Relaxed surfaces of Zn2Cd3Mg3S8 (R3m)

Miller indices refer to the conventional cell with roughly a = 8.0 Å, c = 19.6 Å. A slab's termination, or an adsorbate's site, needn't be the most stable one. Unless it was free, the lattice is the bulk crystal's, which may come from another functional.

A (11-20) slab (9 Cd, 9 Mg, 24 S and 6 Zn atoms), relaxed in r2SCAN+rVV10 with the first 16 atoms held:
48
Lattice="7.9929 0 0 -0.0064 11.306 0 0 0 24.4836" pbc="T T F"
S 3.934 4.274 11.188
S 4.041 9.968 11.24
Mg 1.983 2.811 11.304
Cd 5.998 2.839 11.309
Cd 1.999 8.492 11.284
Mg 5.976 8.464 11.289
S 0.048 4.315 11.353
S 7.927 9.927 11.405
Zn 0.004 0.003 13.296
S 6.042 1.294 13.296
S 1.936 1.37 13.296
Cd 4.011 5.648 13.296
Zn 7.978 5.645 13.296
S 1.886 6.99 13.296
S 6.097 7.062 13.296
Mg 3.969 11.301 13.296
S 7.906 9.895 7.061
S 0.064 4.344 7.222
S 3.943 4.502 7.213
S 4.027 10.107 7.257
Mg 2.05 3.163 7.689
Cd 5.956 3.206 7.68
Cd 2.006 8.8 7.657
Mg 5.927 8.758 7.668
Zn 3.99 5.623 9.233
Cd 0.002 11.232 9.191
S 5.893 1.32 9.282
S 2.093 1.384 9.31
Mg 7.974 5.638 9.26
S 2.047 6.938 9.296
S 5.924 7.007 9.323
Zn 3.98 11.272 9.251
S 0.03 4.248 15.193
S 7.942 9.89 15.167
Mg 1.985 2.788 15.332
Mg 5.981 8.454 15.341
S 4.03 9.938 15.318
Cd 5.99 2.744 15.413
S 3.945 4.233 15.385
Cd 1.992 8.421 15.424
Zn 3.989 0.357 16.824
Zn 3.986 6.01 16.837
Cd 7.973 0.329 16.932
Mg -0.001 5.921 16.909
S 5.931 7.045 17.306
S 2.106 1.466 17.367
S 5.854 1.397 17.549
S 2.057 6.983 17.482

A (11-20) slab (9 Cd, 9 Mg, 24 S and 6 Zn atoms), relaxed in r2SCAN+rVV10:
48
Lattice="7.9929 0 0 -0.0064 11.306 0 0 0 26.4863" pbc="T T F"
S 3.908 4.477 7.079
S 0.106 4.228 7.189
Cd 5.93 3.341 7.617
Mg 2.098 3.19 7.756
Zn 3.98 5.869 8.982
S 2.032 7.074 8.966
S 5.868 1.234 9.093
Mg 0.012 5.755 9.101
S 5.951 7.009 9.161
S 2.105 1.288 9.285
Cd 7.958 0.092 9.678
Zn 4.018 0.156 9.793
S 3.907 4.215 11.02
Cd 1.998 8.194 11.111
Cd 5.98 2.852 11.245
S 0.051 4.268 11.236
Mg 5.972 8.229 11.175
Mg 1.979 2.807 11.333
S 4.033 9.799 11.267
S 7.935 9.729 11.423
S 6.04 1.245 13.243
S 1.922 1.258 13.243
Cd 4.006 5.453 13.243
Zn 7.972 5.529 13.243
S 1.901 6.864 13.243
S 6.073 6.916 13.243
Mg 3.976 11.199 13.243
Zn 7.959 11.184 13.243
S 7.935 9.729 15.063
Mg 1.979 2.807 15.154
Cd 5.98 2.852 15.242
S 4.033 9.799 15.22
S 0.051 4.268 15.25
Mg 5.972 8.229 15.312
Cd 1.998 8.194 15.375
S 3.907 4.215 15.466
Zn 4.018 0.156 16.694
Cd 7.958 0.092 16.808
S 2.105 1.288 17.202
S 5.951 7.009 17.326
S 5.868 1.234 17.394
Mg 0.012 5.755 17.385
Zn 3.98 5.869 17.504
S 2.032 7.074 17.52
Mg 2.098 3.19 18.731
Cd 5.93 3.341 18.869
S 0.106 4.228 19.298
S 3.908 4.477 19.407

A (10-14) slab (9 Cd, 9 Mg, 24 S and 6 Zn atoms), relaxed in r2SCAN+rVV10 with the first 16 atoms held:
48
Lattice="7.9961 0 0 0 11.306 0 0 0 24.5371" pbc="T T F"
S 0 1.295 11.244
S 0 7.063 11.186
Cd 1.987 2.84 11.287
Cd 6.009 2.84 11.287
Mg 2.006 8.466 11.307
Mg 5.99 8.466 11.307
S 3.998 1.338 11.4
S 3.998 7.024 11.354
S 2.055 9.97 13.241
S 5.941 9.97 13.241
Cd 0 5.65 13.273
Zn 3.998 5.658 13.287
Mg 0 11.303 13.312
Zn 3.998 11.3 13.302
S 2.107 4.276 13.351
S 5.889 4.276 13.351
S 3.998 1.49 7.141
S 0 6.733 7.16
S 3.998 6.874 7.154
S 0 1.267 7.316
Mg 1.957 2.538 7.68
Mg 6.039 2.538 7.68
Cd 1.958 8.097 7.691
Cd 6.038 8.097 7.691
Zn 0 0.018 9.249
Cd 3.998 0.047 9.187
Zn 0 5.691 9.231
S 1.937 4.348 9.266
S 6.059 4.348 9.266
Mg 3.998 5.672 9.264
S 1.9 9.932 9.345
S 6.096 9.932 9.345
S 3.998 1.441 15.15
S 3.998 7.024 15.209
S 0 1.405 15.296
Mg 1.999 2.831 15.353
Mg 5.997 2.831 15.353
S 0 7.022 15.407
Cd 1.999 8.568 15.393
Cd 5.997 8.568 15.393
Zn 0 5.219 16.821
Zn 0 11.014 16.838
Mg 3.998 5.327 16.899
Cd 3.998 11.029 16.945
S 1.944 4.204 17.341
S 6.052 4.204 17.341
S 1.87 9.949 17.505
S 6.126 9.949 17.505

A (20-25) slab (12 Cd, 12 Mg, 32 S and 8 Zn atoms), relaxed in r2SCAN+rVV10 with the first 27 atoms held:
64
Lattice="7.9961 0 0 -3.9981 17.4213 0 0 0 23.8759" pbc="T T F"
S 3.998 2.649 9.946
S -1.891 11.478 9.924
S 1.891 11.478 9.924
Cd 1.987 4.136 10.18
Cd 6.009 4.136 10.18
Zn 0 12.837 10.179
Cd 3.998 12.833 10.164
S 0 8.27 11.051
S -1.943 17.045 11.123
S 1.943 17.045 11.123
S 3.998 8.194 11.205
Mg 0 0.905 11.499
Zn 3.998 0.904 11.489
Mg -2.006 9.607 11.489
Mg 2.006 9.607 11.489
S 0 13.647 12.377
S 2.107 5.061 12.518
S 5.889 5.061 12.518
S 3.998 13.653 12.539
Cd 0 6.416 12.758
Zn 3.998 6.42 12.773
Cd -1.987 15.141 12.774
Cd 1.987 15.141 12.774
S 3.998 1.853 13.644
S -2.055 10.628 13.717
S 2.055 10.628 13.717
S 0 1.777 13.798
S 0 8.853 7.035
S 3.998 9.02 7.12
S 1.865 0.356 7.187
S 6.131 0.356 7.187
Cd 3.998 1.289 7.832
Cd -1.94 10.005 7.901
Cd 1.94 10.005 7.901
Zn 0 1.242 8.024
S 1.962 5.942 8.535
S 6.034 5.942 8.535
Zn 0 7.066 8.503
S 3.998 14.676 8.596
Mg 3.998 7.189 8.71
S 0 14.544 8.697
Mg -1.974 15.884 8.731
Mg 1.974 15.884 8.731
S 0 2.627 9.884
Mg 0 11.909 14.049
Mg 1.998 3.191 14.067
Mg 5.998 3.191 14.067
Zn 3.998 11.929 14.1
Cd 1.971 8.524 14.884
Cd 6.026 8.524 14.884
Cd 0 17.231 14.907
Zn 3.998 17.253 14.87
S 3.998 7.16 15.115
S -2.127 16.064 15.347
S 2.127 16.064 15.347
S 0 7.182 15.454
Zn 0 4.991 16.175
Mg 3.998 5.043 16.223
Mg -2.064 13.783 16.158
Mg 2.064 13.783 16.158
S 0 12.712 16.35
S 1.937 3.899 16.413
S 6.059 3.899 16.413
S 3.998 12.487 16.373

A (21-31) slab (12 Cd, 12 Mg, 32 S and 8 Zn atoms), relaxed in r2SCAN+rVV10 with the first 27 atoms held:
64
Lattice="7.9929 0 0 3.9869 17.4238 0 0 0 23.8664" pbc="T T F"
S 5.886 2.219 9.874
S 2.103 2.289 9.857
S 7.927 11.063 9.954
Zn 3.985 0.909 10.182
Cd 8.01 0.913 10.181
Mg 5.976 9.613 10.177
Cd 9.992 9.638 10.166
S 3.934 5.511 11.04
S 8.041 5.589 11.191
S 6.036 14.099 11.18
S 9.923 14.172 11.163
Mg 1.983 4.114 11.488
Cd 5.998 4.142 11.486
Mg 3.969 12.834 11.479
Zn 7.99 12.842 11.477
S 4.047 0.061 12.379
S 7.934 0.059 12.548
S 9.879 8.638 12.468
S 6.097 8.708 12.451
Cd 4.011 7.332 12.776
Zn 7.978 7.329 12.776
Mg 9.969 16.033 12.771
Cd 5.992 16.058 12.76
S 7.927 11.931 13.634
S 6.042 3.094 13.775
S 1.936 3.168 13.757
S 4.041 12.008 13.785
S 3.926 4.867 7.122
S 5.841 13.245 7.075
S 8.06 4.683 7.218
S 10.127 13.356 7.242
Cd 7.982 12.41 7.833
Mg 2.059 3.679 7.877
Cd 5.933 3.783 7.892
Zn 3.999 12.424 8.031
Zn 3.984 6.704 8.523
S 2.034 7.86 8.489
S 3.932 16.565 8.516
S 5.95 7.822 8.649
Cd 6.006 15.262 8.612
S 8.031 16.664 8.648
Mg 8.004 6.593 8.696
Mg 9.965 15.26 8.768
S 4.052 11.067 9.912
Mg 3.972 1.835 14.028
Zn 8 1.82 14.085
Mg 5.98 10.536 14.056
Cd 9.982 10.524 14.119
Mg 1.984 5.255 14.824
Zn 4 13.956 14.832
Cd 5.944 5.212 14.905
Cd 7.951 13.966 14.891
S 8.008 6.54 15.099
S 10.095 15.182 15.174
S 3.923 6.513 15.4
S 5.849 15.115 15.391
Mg 10.052 17.406 16.143
Cd 1.947 0.043 16.229
Zn 3.98 8.687 16.187
Mg 7.998 8.654 16.226
S 4.069 1.17 16.389
S 7.933 1.365 16.398
S 5.924 9.777 16.381
S 10.054 9.774 16.569
